Relaxed structures from a DFT study of an O vacancy holding one H in amorphous InGaZnO4 of low density (4.75 g/cm³)

They can include metastable forms and reference structures, such as a clean host or a free molecule. Learned potentials proposed many of the starting structures, and made any amorphous part.

A periodic cell (Ga24HIn24O95Zn24, charge +1), relaxed in r2SCAN:
168
Lattice="13.6523 0 0 0 13.6523 0 0 0 13.6523" pbc="T T T"
O 0.573 0.611 0.038
Zn 7.89 5.097 0.182
In 10.978 9.6 0.163
O 6.18 0.501 0.297
In 12.766 12.834 0.334
O 9.773 5.051 0.612
O 11.488 7.692 0.622
O 12.636 10.753 0.625
In 2.102 1.889 0.739
H 1.752 6.59 0.735
O 8.82 9.564 0.801
O 6.693 3.929 1.147
Ga 0.703 5.28 1.145
O 7.533 6.96 1.074
Zn 9.42 13.483 1.111
O 2.115 4.033 1.157
In 5.365 7.712 1.205
Ga 7.464 10.767 1.302
O 4.15 2.047 1.466
O 3.532 8.763 1.486
O 11.287 13.62 1.586
Zn 4.998 0.151 1.764
O 0.453 8.583 1.914
Ga 2.059 7.794 1.97
O 3.701 12.469 2.081
Ga 13.616 10.398 2.246
O 8.348 12.073 2.16
O 6.115 9.915 2.27
Ga 9.882 4.923 2.417
O 13.592 12.369 2.432
O 8.956 1.02 2.629
O 13.464 5.812 2.642
In 12.289 7.62 2.603
In 4.028 10.478 2.56
Zn 8.401 7.162 2.742
O 1.668 1.389 2.767
Zn 10.709 1.691 2.805
Ga 6.528 4.321 2.902
O 1.804 10.69 2.989
In 1.876 12.965 2.959
In 3.405 3.229 3.119
O 10.792 3.565 3.111
O 10.412 6.624 3.052
O 6.181 0.297 3.3
O 4.775 4.838 3.343
O 8.132 5.2 3.335
O 5.577 7.441 3.26
O 12.191 9.725 3.297
O 2.456 6.706 3.416
Zn 12.028 13.028 3.38
Ga 7.919 13.374 3.388
Zn 6.718 9.002 3.866
O 12.194 1.271 4.028
Ga 4.207 6.517 4.056
In 0.363 2.308 4.217
O 1.815 3.82 4.191
O 6.859 3.148 4.317
O 8.406 8.088 4.365
Ga 5.907 1.598 4.509
In 0.794 5.626 4.513
O 4.099 1.983 4.688
O 3.813 10.08 4.687
Ga 2.083 10.698 4.849
Zn 11.206 3.837 4.954
O 12.331 7.419 5.048
O 2.08 12.576 5.036
In 10.251 7.072 5.143
Zn 12.563 9.548 5.136
O 8.156 12.845 5.122
O 13.12 4.061 5.188
O 11.423 12.534 5.186
In 7.909 4.601 5.537
O 4.048 7.222 5.745
O 6.375 9.45 5.699
O 0.81 9.858 5.748
O 9.945 5.07 5.801
Ga 9.732 12.239 5.843
Ga 4.615 9.019 6.014
O 0.322 1.172 6.056
O 5.909 0.929 6.232
Zn 7.531 7.842 6.234
In 11.859 0.703 6.262
O 0.987 6.269 6.451
Ga 1.564 13.513 6.544
Ga 4.231 1.767 6.554
O 11.349 2.677 6.57
O 6.893 6.05 6.623
O 9.428 7.851 6.847
O 9.451 10.75 6.818
Zn 13.261 3.284 6.93
O 9.72 0.122 7.034
O 12.179 9.435 7.038
In 7.566 0.119 7.109
O 8.199 3.34 7.173
In 13.03 7.421 7.162
Zn 7.585 10.236 7.207
O 5.004 3.228 7.329
O 2.836 0.951 7.36
In 2.598 7.32 7.431
Zn 10.037 3.636 7.656
O 3.861 9.037 7.683
In 0.477 10.274 7.813
O 0.918 12.337 7.774
O 6.946 11.958 7.869
Ga 6.672 3.038 8.138
O 6.931 8.624 8.186
O 0.937 8.323 8.277
In 10.9 10.524 8.358
O 12.182 0.662 8.54
O 0.491 3.118 8.546
O 11.578 6.592 8.476
Ga 9.924 7.452 8.51
Zn 4.186 4.37 8.671
O 2.864 5.69 8.657
In 6.755 6.5 8.685
O 7.189 1.407 8.826
Zn 10.279 0.152 8.868
Zn 1.917 1.727 8.938
O 11.134 3.773 9.209
Zn 1.298 4.801 9.161
Zn 5.162 8.998 9.182
O 6.19 4.443 9.324
O 12.772 10.938 9.285
O 8.755 6.326 9.413
O 10.117 8.973 9.517
Zn 12.476 2.396 9.595
O 10.039 11.984 9.595
In 13.342 12.853 9.559
O 3.18 2.998 9.668
In 6.635 11.733 9.834
Ga 11.704 5.367 9.892
O 5.391 7.215 10.072
O 1.106 0.493 10.231
O 13.477 5.322 10.357
O 5.075 10.493 10.4
O 9.926 0.926 10.576
In 7.962 1.328 10.786
Ga 9.345 9.667 11.019
O 7.753 10.469 11.048
O 6.714 13.331 11.136
Zn 6.337 4.223 11.235
Ga 9.01 6.316 11.234
O 13.29 2.638 11.432
Ga 3.121 3.15 11.441
O 10.751 5.783 11.449
In 10.432 12.69 11.546
O 12.498 13.159 11.836
Ga 0.598 1.103 11.892
Ga 0.196 4.354 11.887
Zn 5.495 6.925 11.897
O 7.22 2.724 12.045
O 2.032 4.581 11.973
O 7.443 5.703 12.013
O 9.094 8.027 12.021
Zn 5.999 10.119 12.025
O 10.511 10.601 12.102
O 4.653 3.73 12.326
O 2.406 1.754 12.353
Ga 7.067 12.951 12.898
O 6.224 8.501 13.017
O 8.913 13.216 12.962
Zn 3.317 5.022 13.431
Zn 11.308 5.951 13.37
O 13.128 5.037 13.45
O 4.588 6.372 13.482
Ga 8.008 8.228 13.473
O 6.463 11.347 13.518
In 5.797 2.478 13.625

A periodic cell (Ga24HIn24O95Zn24, charge +1), relaxed in HSE06:
168
Lattice="13.6523 0 0 0 13.6523 0 0 0 13.6523" pbc="T T T"
O 0.585 0.597 0.047
In 10.978 9.604 0.145
Zn 7.894 5.099 0.188
O 6.146 0.506 0.284
In 12.767 12.838 0.34
O 9.776 5.054 0.623
O 11.484 7.709 0.615
O 12.615 10.763 0.628
H 1.745 6.59 0.713
In 2.092 1.894 0.755
O 8.816 9.566 0.801
O 2.093 4.031 1.134
Ga 0.694 5.281 1.15
O 7.524 6.967 1.066
Zn 9.427 13.481 1.125
O 6.698 3.916 1.152
In 5.351 7.714 1.188
Ga 7.465 10.772 1.306
O 4.136 2.056 1.478
O 3.531 8.773 1.485
O 11.298 13.63 1.584
Zn 4.995 0.156 1.782
O 0.453 8.584 1.89
Ga 2.058 7.799 1.957
O 3.702 12.46 2.095
Ga 13.611 10.392 2.235
O 8.342 12.077 2.165
O 6.112 9.941 2.278
Ga 9.898 4.926 2.425
O 13.594 12.355 2.432
O 13.473 5.837 2.648
In 12.287 7.631 2.589
In 4.027 10.475 2.563
O 8.976 1.007 2.655
Zn 8.407 7.149 2.733
O 1.655 1.359 2.764
Zn 10.726 1.705 2.788
Ga 6.545 4.316 2.904
O 10.421 6.63 3.048
O 1.8 10.683 2.989
In 1.874 12.947 2.951
In 3.435 3.23 3.126
O 10.816 3.574 3.109
O 5.566 7.451 3.229
O 6.201 0.32 3.302
O 4.792 4.835 3.345
O 8.145 5.192 3.328
O 12.207 9.707 3.296
O 2.467 6.695 3.386
Zn 12.038 13.037 3.382
Ga 7.928 13.37 3.402
Zn 6.711 9.007 3.864
O 12.206 1.275 4.03
Ga 4.212 6.522 4.035
O 1.817 3.801 4.141
In 0.378 2.286 4.211
O 6.87 3.162 4.332
O 8.395 8.078 4.356
Ga 5.926 1.607 4.519
In 0.821 5.602 4.494
O 4.122 1.998 4.695
O 3.81 10.084 4.684
Ga 2.083 10.702 4.845
Zn 11.24 3.85 4.954
O 2.076 12.576 5.026
In 10.233 7.079 5.135
O 12.29 7.442 5.075
Zn 12.579 9.536 5.142
O 8.158 12.837 5.134
O 13.16 4.039 5.187
O 11.408 12.562 5.199
In 7.922 4.605 5.546
O 4.042 7.225 5.72
O 6.365 9.442 5.701
O 9.949 5.074 5.765
O 0.816 9.878 5.757
Ga 9.729 12.249 5.872
Ga 4.607 9.015 6.007
O 0.327 1.161 6.053
O 5.918 0.922 6.23
Zn 7.519 7.837 6.234
In 11.861 0.709 6.255
O 0.98 6.314 6.395
Ga 1.572 13.503 6.541
Ga 4.243 1.754 6.557
O 11.367 2.674 6.569
O 6.899 6.04 6.629
O 9.419 7.841 6.844
Zn 13.291 3.245 6.927
O 9.461 10.77 6.859
O 9.697 0.133 7.05
In 7.555 0.105 7.121
O 12.193 9.447 7.058
O 8.204 3.363 7.187
In 13.022 7.427 7.154
Zn 7.584 10.241 7.226
O 5.009 3.211 7.335
O 2.841 0.942 7.352
In 2.589 7.306 7.408
Zn 10.049 3.612 7.661
O 3.845 9.015 7.667
In 0.491 10.263 7.82
O 0.941 12.325 7.773
O 6.933 11.962 7.895
Ga 6.676 3.047 8.138
O 6.912 8.618 8.179
O 0.937 8.309 8.259
In 10.927 10.52 8.382
O 12.196 0.656 8.535
O 11.579 6.606 8.481
Ga 9.922 7.464 8.507
O 0.509 3.111 8.557
O 2.849 5.666 8.608
Zn 4.182 4.352 8.674
In 6.757 6.506 8.683
O 7.187 1.414 8.818
Zn 10.298 0.144 8.876
Zn 1.938 1.715 8.952
O 11.145 3.78 9.214
Zn 1.297 4.803 9.196
Zn 5.135 8.985 9.18
O 6.191 4.446 9.321
O 12.808 10.939 9.29
O 8.747 6.349 9.412
O 10.107 8.982 9.518
In 13.361 12.85 9.538
Zn 12.494 2.406 9.604
O 10.107 11.986 9.612
O 3.205 2.975 9.689
In 6.567 11.742 9.843
Ga 11.697 5.379 9.894
O 5.385 7.199 10.06
O 1.101 0.481 10.246
O 13.463 5.312 10.373
O 5.043 10.485 10.408
O 9.892 0.912 10.577
In 7.942 1.32 10.773
Ga 9.319 9.679 11.011
O 7.726 10.473 11.004
O 6.706 13.328 11.138
Zn 6.345 4.213 11.232
Ga 8.997 6.33 11.229
O 10.736 5.799 11.441
O 13.297 2.628 11.45
Ga 3.125 3.134 11.458
In 10.429 12.701 11.559
Ga 0.601 1.093 11.907
Ga 0.191 4.345 11.899
O 2.027 4.572 11.944
Zn 5.485 6.947 11.892
O 12.476 13.16 11.871
O 7.202 2.7 12.035
O 7.446 5.693 12.011
O 9.062 8.039 12.011
Zn 5.994 10.134 12.032
O 10.472 10.605 12.109
O 4.649 3.723 12.342
O 2.4 1.754 12.376
Ga 7.065 12.968 12.903
O 6.217 8.509 13.021
O 8.909 13.22 12.973
Zn 3.298 5.033 13.412
Zn 11.303 5.956 13.364
O 13.126 5.036 13.454
O 4.563 6.393 13.471
Ga 8 8.238 13.477
O 6.481 11.356 13.514
In 5.796 2.48 13.629

A periodic cell (Ga24HIn24O95Zn24, net moment 1 μB), relaxed in r2SCAN:
168
Lattice="13.6523 0 0 0 13.6523 0 0 0 13.6523" pbc="T T T"
Zn 7.87 5.068 0.173
In 10.959 9.598 0.17
O 6.145 0.502 0.27
In 12.785 12.822 0.285
O 9.748 5.045 0.613
H 1.858 6.678 0.609
O 11.47 7.688 0.609
O 12.634 10.739 0.606
In 2.122 1.873 0.754
O 8.791 9.546 0.792
O 7.509 6.94 1.071
Zn 9.427 13.478 1.076
O 6.712 3.892 1.159
In 5.328 7.672 1.195
O 2.01 3.983 1.25
Ga 7.445 10.761 1.294
O 4.165 2.053 1.474
Ga 0.183 4.506 1.467
O 3.52 8.743 1.497
O 11.297 13.62 1.533
Zn 4.986 0.157 1.762
Ga 2.034 7.689 1.873
O 0.461 8.576 1.945
O 8.348 12.072 2.131
O 3.709 12.454 2.087
Ga 13.615 10.388 2.235
O 6.106 9.931 2.28
Ga 9.854 4.934 2.419
O 13.59 12.366 2.401
O 8.96 1.014 2.594
In 12.295 7.617 2.579
In 4.003 10.452 2.557
O 13.448 5.822 2.675
Zn 8.373 7.166 2.737
O 1.692 1.36 2.776
Zn 10.704 1.702 2.773
Ga 6.517 4.31 2.902
O 10.392 6.636 3.039
O 1.793 10.703 2.999
In 1.878 12.948 2.966
In 3.39 3.235 3.124
O 10.787 3.579 3.098
O 6.187 0.296 3.291
O 8.115 5.203 3.342
O 5.575 7.438 3.256
O 12.168 9.735 3.273
Zn 12.022 13.022 3.342
O 4.774 4.835 3.353
O 2.457 6.698 3.405
Ga 7.924 13.373 3.362
Zn 6.699 9.006 3.861
O 12.154 1.253 4.013
Ga 4.196 6.524 4.05
In 0.317 2.338 4.122
O 6.863 3.142 4.321
O 1.849 3.797 4.283
O 8.389 8.092 4.363
Ga 5.913 1.589 4.508
In 0.841 5.625 4.509
O 4.109 1.976 4.687
O 3.8 10.082 4.7
Zn 11.203 3.854 4.947
Ga 2.07 10.7 4.859
In 10.235 7.086 5.13
O 12.299 7.455 5.053
Zn 12.534 9.562 5.118
O 2.073 12.578 5.053
O 8.158 12.851 5.101
O 13.112 4.079 5.166
O 11.417 12.518 5.161
In 7.907 4.602 5.535
O 4.04 7.223 5.745
O 6.361 9.443 5.7
O 0.777 9.878 5.743
O 9.939 5.08 5.793
Ga 9.728 12.23 5.821
O 0.308 1.194 6.006
Ga 4.6 9.015 6.018
In 11.854 0.701 6.235
O 5.913 0.935 6.239
Zn 7.515 7.832 6.23
O 0.979 6.307 6.433
Ga 4.217 1.758 6.545
Ga 1.533 13.538 6.541
O 11.343 2.674 6.553
O 6.882 6.042 6.626
O 9.411 7.841 6.849
O 9.425 10.745 6.798
Zn 13.292 3.26 6.878
O 9.721 0.106 7.023
O 12.15 9.454 7.03
In 7.569 0.107 7.109
In 13.017 7.439 7.146
O 8.199 3.326 7.161
Zn 7.564 10.23 7.196
O 2.818 0.963 7.372
O 4.971 3.187 7.393
In 2.574 7.334 7.434
Zn 10.042 3.619 7.654
O 3.853 9.038 7.691
In 0.436 10.304 7.803
O 0.882 12.365 7.777
O 6.923 11.951 7.86
Ga 6.675 3.02 8.13
O 6.912 8.619 8.189
O 0.913 8.355 8.27
In 10.864 10.523 8.352
O 12.18 0.656 8.538
O 0.459 3.096 8.522
O 11.586 6.587 8.476
Ga 9.926 7.433 8.504
Zn 4.188 4.394 8.694
O 2.861 5.715 8.652
In 6.75 6.5 8.691
O 7.209 1.398 8.831
Zn 10.285 0.134 8.859
Zn 1.914 1.75 8.95
O 11.121 3.767 9.221
Zn 1.353 4.721 9.223
Zn 5.146 8.978 9.195
O 6.209 4.437 9.301
O 12.73 10.958 9.279
O 8.752 6.315 9.408
O 10.108 8.957 9.512
Zn 12.478 2.396 9.584
O 9.96 11.966 9.578
In 13.324 12.864 9.603
O 2.975 3.19 9.728
In 6.638 11.708 9.83
Ga 11.722 5.358 9.89
O 5.391 7.198 10.095
O 1.159 0.465 10.23
O 13.487 5.293 10.385
O 5.06 10.487 10.397
O 9.944 0.905 10.568
In 7.983 1.302 10.8
Ga 9.325 9.632 11.016
O 7.728 10.423 11.04
O 6.706 13.316 11.119
Zn 6.423 4.167 11.197
Ga 9.01 6.301 11.229
O 13.34 2.623 11.42
O 10.756 5.787 11.439
Ga 3.141 3.311 11.525
In 10.402 12.652 11.53
O 12.457 13.08 11.8
Ga 0.733 1.151 11.871
Ga 0.163 4.352 11.941
Zn 5.443 6.825 11.914
O 7.449 5.684 12.005
O 9.076 8.006 12.024
Zn 5.976 10.081 12.02
O 7.326 2.712 12.083
O 1.989 4.662 12.089
O 10.482 10.573 12.097
O 4.78 3.692 12.194
O 2.468 1.835 12.363
Ga 7.035 12.944 12.89
O 8.884 13.206 12.938
O 6.187 8.459 13.007
Zn 11.275 5.946 13.372
O 13.003 4.911 13.507
O 4.567 6.273 13.513
Ga 7.974 8.207 13.466
O 6.447 11.329 13.501
O 0.653 0.541 13.624
In 5.782 2.493 13.597
Zn 2.886 5.412 13.65

A periodic cell (Ga24HIn24O95Zn24, net moment 1 μB), relaxed in HSE06:
168
Lattice="13.6523 0 0 0 13.6523 0 0 0 13.6523" pbc="T T T"
In 10.959 9.6 0.146
Zn 7.875 5.07 0.179
O 6.115 0.504 0.26
In 12.787 12.825 0.281
O 9.752 5.05 0.626
H 1.828 6.702 0.589
O 11.467 7.703 0.598
O 12.61 10.75 0.607
In 2.106 1.884 0.772
O 8.787 9.548 0.791
O 7.501 6.948 1.064
Zn 9.435 13.474 1.089
O 6.713 3.882 1.163
O 1.997 3.985 1.243
In 5.315 7.672 1.18
Ga 7.447 10.766 1.298
O 4.15 2.062 1.484
Ga 0.166 4.492 1.487
O 3.523 8.757 1.495
O 11.311 13.627 1.521
Zn 4.981 0.166 1.779
Ga 2.035 7.704 1.863
O 0.46 8.581 1.918
O 8.345 12.074 2.137
O 3.708 12.448 2.101
Ga 13.608 10.384 2.224
O 6.104 9.964 2.294
Ga 9.866 4.94 2.429
O 13.593 12.353 2.397
O 8.984 0.998 2.619
In 12.297 7.623 2.558
In 4.004 10.454 2.561
O 13.449 5.837 2.682
Zn 8.379 7.157 2.729
O 1.682 1.332 2.773
Zn 10.723 1.719 2.754
Ga 6.532 4.307 2.904
O 10.402 6.645 3.035
O 1.791 10.698 3
In 1.875 12.932 2.959
In 3.414 3.24 3.126
O 10.799 3.588 3.1
O 5.565 7.451 3.227
O 6.208 0.321 3.29
O 8.124 5.199 3.336
O 12.184 9.713 3.273
Zn 12.03 13.032 3.337
O 4.79 4.835 3.354
O 2.467 6.69 3.375
Ga 7.934 13.368 3.375
Zn 6.693 9.013 3.864
O 12.167 1.257 4.008
Ga 4.2 6.53 4.029
In 0.326 2.329 4.103
O 6.874 3.156 4.335
O 1.857 3.784 4.252
O 8.378 8.084 4.356
Ga 5.931 1.6 4.515
In 0.86 5.606 4.49
O 4.133 1.994 4.69
O 3.798 10.089 4.698
Ga 2.071 10.707 4.855
Zn 11.232 3.868 4.951
O 2.068 12.58 5.044
In 10.219 7.094 5.122
O 12.262 7.473 5.087
Zn 12.553 9.547 5.124
O 8.158 12.84 5.112
O 13.145 4.057 5.163
O 11.4 12.547 5.169
In 7.92 4.605 5.545
O 4.034 7.228 5.72
O 6.354 9.435 5.707
O 9.939 5.087 5.756
O 0.783 9.9 5.753
Ga 9.725 12.239 5.848
O 0.307 1.185 5.999
Ga 4.593 9.013 6.012
In 11.855 0.704 6.221
O 5.922 0.928 6.235
Zn 7.504 7.826 6.232
O 0.972 6.351 6.379
Ga 4.227 1.747 6.542
Ga 1.535 13.529 6.539
O 11.356 2.666 6.551
O 6.888 6.03 6.634
O 9.404 7.829 6.846
O 9.436 10.763 6.837
Zn 13.322 3.211 6.867
O 9.697 0.116 7.037
O 12.165 9.467 7.049
In 7.556 0.091 7.119
In 13.012 7.446 7.144
O 8.204 3.347 7.176
Zn 7.565 10.232 7.217
O 2.822 0.957 7.361
O 4.975 3.167 7.399
In 2.565 7.321 7.412
Zn 10.053 3.586 7.665
O 3.838 9.016 7.677
In 0.45 10.297 7.811
O 0.902 12.357 7.78
O 6.91 11.953 7.888
Ga 6.678 3.025 8.131
O 6.896 8.609 8.186
O 0.916 8.346 8.252
In 10.893 10.517 8.374
O 12.194 0.647 8.538
O 0.477 3.082 8.525
O 11.588 6.601 8.484
Ga 9.925 7.443 8.502
O 2.846 5.692 8.602
Zn 4.186 4.381 8.693
In 6.754 6.501 8.691
O 7.205 1.401 8.822
Zn 10.303 0.125 8.863
Zn 1.935 1.738 8.963
O 11.135 3.773 9.226
Zn 1.358 4.71 9.246
Zn 5.121 8.961 9.194
O 6.21 4.437 9.3
O 12.767 10.957 9.287
O 8.746 6.335 9.408
O 10.096 8.965 9.511
Zn 12.498 2.404 9.59
O 10.026 11.964 9.59
In 13.336 12.86 9.599
O 2.986 3.183 9.748
In 6.561 11.718 9.839
Ga 11.72 5.368 9.893
O 5.383 7.178 10.082
O 1.159 0.452 10.245
O 13.479 5.279 10.398
O 5.023 10.474 10.406
O 9.91 0.889 10.568
In 7.963 1.292 10.785
Ga 9.295 9.645 11.004
O 7.698 10.43 10.994
O 6.693 13.313 11.122
Zn 6.429 4.155 11.198
Ga 9.001 6.313 11.226
O 13.356 2.615 11.434
O 10.745 5.802 11.432
Ga 3.146 3.304 11.543
In 10.395 12.659 11.538
O 12.436 13.068 11.818
Ga 0.75 1.147 11.882
Zn 5.436 6.843 11.911
Ga 0.162 4.346 11.956
O 7.455 5.673 12.004
O 9.043 8.018 12.011
Zn 5.97 10.095 12.027
O 7.315 2.686 12.074
O 1.988 4.657 12.079
O 10.44 10.576 12.101
O 4.786 3.677 12.204
O 2.469 1.839 12.388
Ga 7.032 12.958 12.895
O 8.879 13.205 12.947
O 6.181 8.466 13.011
Zn 11.276 5.943 13.367
O 13.002 4.903 13.516
O 4.545 6.291 13.505
Ga 7.967 8.216 13.469
O 6.465 11.337 13.498
O 0.663 0.529 13.627
In 5.785 2.491 13.6
Zn 2.86 5.429 13.645

A periodic cell (Ga24HIn24O95Zn24, charge -1), relaxed in r2SCAN:
168
Lattice="13.6523 0 0 0 13.6523 0 0 0 13.6523" pbc="T T T"
Zn 2.872 5.381 0.067
Zn 7.893 5.063 0.19
In 10.967 9.598 0.172
O 6.145 0.494 0.276
In 12.794 12.837 0.272
O 9.767 5.033 0.649
H 1.875 6.721 0.557
O 11.468 7.685 0.604
O 12.634 10.751 0.598
In 2.151 1.893 0.745
O 8.787 9.538 0.788
O 7.512 6.937 1.076
Zn 9.425 13.459 1.067
O 6.733 3.89 1.176
In 5.319 7.67 1.199
O 2.059 3.985 1.26
Ga 7.437 10.747 1.288
O 4.202 2.06 1.483
O 3.52 8.754 1.488
O 11.284 13.586 1.514
Ga 0.082 4.326 1.573
Zn 4.975 0.169 1.77
Ga 2.024 7.683 1.845
O 0.473 8.609 1.915
O 8.344 12.05 2.13
O 3.705 12.458 2.093
Ga 13.621 10.406 2.229
O 6.097 9.935 2.284
O 13.6 12.383 2.39
Ga 9.837 4.95 2.459
O 8.911 0.996 2.566
O 13.494 5.871 2.633
In 12.32 7.616 2.565
In 3.986 10.457 2.555
Zn 8.364 7.185 2.746
O 1.744 1.37 2.752
Zn 10.611 1.706 2.857
Ga 6.508 4.317 2.916
O 10.388 6.656 3.046
O 1.792 10.722 3.012
In 1.879 12.979 2.993
In 3.35 3.229 3.14
O 10.662 3.573 3.215
O 6.172 0.273 3.308
O 5.582 7.44 3.258
O 12.178 9.74 3.267
Zn 12.014 13.024 3.321
O 4.77 4.828 3.369
O 8.088 5.237 3.366
O 2.474 6.726 3.39
Ga 7.904 13.345 3.358
In 0.104 2.576 3.645
Zn 6.686 9.017 3.869
O 12.107 1.244 4.001
Ga 4.198 6.521 4.046
O 6.885 3.138 4.323
O 1.838 3.792 4.33
O 8.384 8.118 4.37
Ga 5.925 1.591 4.507
In 0.858 5.63 4.477
O 4.128 1.979 4.684
O 3.8 10.088 4.707
Ga 2.071 10.715 4.868
Zn 11.195 3.903 5.035
O 13.094 4.113 5.125
In 10.228 7.122 5.133
O 12.284 7.483 5.065
Zn 12.539 9.572 5.115
O 11.416 12.505 5.148
O 2.077 12.585 5.07
O 8.16 12.839 5.098
In 7.917 4.601 5.548
O 4.047 7.222 5.745
O 6.357 9.44 5.713
O 0.781 9.88 5.747
O 9.921 5.135 5.831
Ga 9.735 12.229 5.822
O 0.278 1.195 5.996
Ga 4.594 9.014 6.02
In 11.866 0.714 6.192
O 5.925 0.944 6.244
Zn 7.506 7.825 6.235
O 0.985 6.34 6.4
Ga 4.213 1.762 6.535
Ga 1.499 13.569 6.534
O 11.361 2.673 6.577
O 6.88 6.038 6.642
Zn 13.491 3.119 6.705
O 9.424 10.746 6.803
O 9.4 7.864 6.864
O 9.717 0.103 7.022
O 12.152 9.465 7.033
In 7.571 0.097 7.111
In 13.018 7.439 7.139
O 8.211 3.323 7.176
Zn 7.571 10.219 7.203
O 2.82 0.965 7.367
O 4.974 3.186 7.393
In 2.567 7.332 7.425
Zn 10.061 3.576 7.69
O 3.85 9.033 7.695
In 0.436 10.31 7.806
O 0.891 12.368 7.781
O 6.913 11.941 7.86
Ga 6.677 3.012 8.129
O 6.907 8.613 8.202
O 0.91 8.358 8.273
In 10.868 10.523 8.356
O 0.494 3.091 8.461
O 11.595 6.589 8.489
Ga 9.933 7.426 8.507
O 12.185 0.657 8.552
O 2.858 5.713 8.643
Zn 4.189 4.395 8.69
In 6.76 6.492 8.707
O 7.2 1.389 8.834
Zn 10.301 0.138 8.855
Zn 1.932 1.75 8.951
Zn 1.349 4.706 9.213
Zn 5.142 8.963 9.198
O 11.113 3.761 9.268
O 6.218 4.43 9.307
O 12.733 10.962 9.287
O 8.761 6.312 9.42
Zn 12.526 2.423 9.519
O 10.112 8.953 9.515
O 9.952 11.963 9.572
In 13.331 12.873 9.605
O 2.988 3.195 9.735
In 6.628 11.697 9.829
Ga 11.736 5.354 9.903
O 5.395 7.186 10.111
O 1.19 0.452 10.228
O 13.5 5.285 10.397
O 5.051 10.474 10.399
O 9.925 0.888 10.567
In 7.969 1.284 10.803
Ga 9.322 9.624 11.016
O 7.721 10.411 11.033
O 6.681 13.303 11.12
Zn 6.448 4.157 11.203
Ga 9.031 6.291 11.242
O 13.392 2.633 11.384
Ga 3.158 3.336 11.532
O 10.778 5.792 11.459
In 10.398 12.644 11.524
O 12.447 13.062 11.791
Ga 0.778 1.169 11.858
Zn 5.416 6.802 11.928
Ga 0.18 4.356 11.972
O 7.475 5.666 12.018
O 9.072 8.002 12.021
Zn 5.973 10.064 12.017
O 7.336 2.695 12.095
O 2.006 4.675 12.099
O 10.474 10.566 12.098
O 4.806 3.696 12.193
O 2.512 1.837 12.357
Ga 7.02 12.936 12.892
O 8.869 13.188 12.929
O 6.185 8.446 13.008
Zn 11.315 5.911 13.402
O 13.014 4.86 13.547
O 4.56 6.261 13.53
Ga 7.973 8.195 13.465
O 6.439 11.315 13.495
O 0.672 0.548 13.601
In 5.788 2.496 13.615
